Relaxed surfaces of Na2PbCl6 (P-31m)

Miller indices refer to the conventional cell with roughly a = 6.7 Å, c = 6.0 Å. A slab's termination, or an adsorbate's site, needn't be the most stable one. Unless it was free, the lattice is the bulk crystal's, which may come from another functional.

A (0001) slab (18 Cl, 6 Na and 3 Pb atoms), relaxed in r2SCAN+rVV10 with the first 17 atoms held:
27
Lattice="6.6436 0 0 -3.3218 5.7535 0 0 0 32.8162" pbc="T T F"
Cl 2.118 0 11.826
Cl -1.059 1.834 11.826
Cl 2.263 3.919 11.826
Na 3.322 1.918 13.409
Na 0 3.836 13.409
Cl 4.526 0 14.991
Cl 1.059 1.834 14.991
Cl -2.263 3.919 14.991
Pb 0 0 16.408
Cl 2.118 0 17.825
Cl -1.059 1.834 17.825
Cl 2.263 3.919 17.825
Na 3.322 1.918 19.407
Na 0 3.836 19.407
Cl 4.526 0 20.99
Cl 1.059 1.834 20.99
Cl -2.263 3.919 20.99
Cl 0.907 1.882 8.901
Cl -2.146 4.027 8.901
Cl 1.239 5.598 8.901
Na 3.322 1.918 10.03
Pb 0 0 10.241
Pb 0 0 22.575
Na 0 3.836 22.786
Cl 2.083 0.155 23.915
Cl 5.467 1.726 23.915
Cl 2.415 3.872 23.915

A (0001) slab (24 Cl, 8 Na and 4 Pb atoms), relaxed in r2SCAN+rVV10 with the first 10 atoms held:
36
Lattice="6.6436 0 0 -3.3218 5.7535 0 0 0 38.8149" pbc="T T F"
Pb 0 0 16.408
Cl 2.118 0 17.825
Cl -1.059 1.834 17.825
Cl 2.263 3.919 17.825
Na 3.322 1.918 19.407
Na 0 3.836 19.407
Cl 4.526 0 20.99
Cl 1.059 1.834 20.99
Cl -2.263 3.919 20.99
Pb 0 0 22.407
Cl 0.843 1.923 8.915
Cl -2.078 4.061 8.915
Cl 1.235 5.522 8.915
Na 3.322 1.918 9.969
Pb 0 0 10.234
Cl 2.081 0.186 11.832
Cl 5.442 1.71 11.832
Cl 2.442 3.858 11.832
Na 0 3.836 13.125
Na 3.322 1.918 13.693
Cl 0.943 1.893 14.987
Cl -2.153 3.991 14.987
Cl 1.211 5.623 14.987
Cl 2.111 0.13 23.828
Cl 5.475 1.763 23.828
Cl 2.379 3.86 23.828
Na 0 3.836 25.122
Na 3.322 1.918 25.69
Cl 0.88 1.895 26.983
Cl -2.12 4.044 26.983
Cl 1.24 5.568 26.983
Pb 0 0 28.581
Na 0 3.836 28.846
Cl 2.087 0.231 29.9
Cl 5.4 1.692 29.9
Cl 2.478 3.83 29.9
